Relaxed structures: Fm-3m SrSe(100) on Fm-3m BaS(100)

1 cell of SrSe(100) on 1 of BaS(100), with [01-1] along [011]; the film is strained by +2.2% and +2.2% in the plane and −0.5% along its normal. The learned potential PET-MAD placed the film on the substrate, for up to three pairs of terminations. DFT then relaxed up to 6 Å on each side of the interface, with the rest of the substrate held and the rest of the film rigid, and the same atoms of each slab alone.

The interface (6 Ba, 6 S, 6 Se and 6 Sr atoms), relaxed in r2SCAN+rVV10:
24
Lattice="4.517 0 0 0 4.517 0 0 0 48" pbc="T T F"
S 0.002 0.002 6.707
Ba 2.262 2.259 6.701
Ba 0.004 0.004 9.841
S 2.26 2.264 9.832
S 0 0 13.049
Ba 2.259 2.259 13.049
Ba 0 0 16.243
S 2.259 2.259 16.243
S 0.005 0.007 19.422
Ba 2.264 2.265 19.447
Ba 0.014 0.01 22.612
S 2.272 2.27 22.669
Se 0.016 0.014 25.812
Sr 2.275 2.272 25.756
Sr 0.017 0.015 28.897
Se 2.275 2.273 28.872
Se 0.016 0.015 31.986
Sr 2.274 2.274 31.986
Sr 0.016 0.015 35.097
Se 2.274 2.274 35.097
Se 0.015 0.018 38.19
Sr 2.281 2.279 38.215
Sr 0.017 0.018 41.229
Se 2.274 2.276 41.311

The strained slab of Fm-3m SrSe(100) alone (6 Se and 6 Sr atoms), relaxed in r2SCAN+rVV10:
12
Lattice="4.517 0 0 0 4.517 0 0 0 28.8" pbc="T T F"
Se 0.014 0.019 6.632
Sr 2.275 2.276 6.713
Sr 0.015 0.018 9.726
Se 2.272 2.277 9.752
Se 0.015 0.016 12.844
Sr 2.273 2.275 12.844
Sr 0.015 0.016 15.954
Se 2.273 2.275 15.954
Se 0.014 0.019 19.048
Sr 2.28 2.28 19.073
Sr 0.016 0.019 22.087
Se 2.272 2.277 22.168
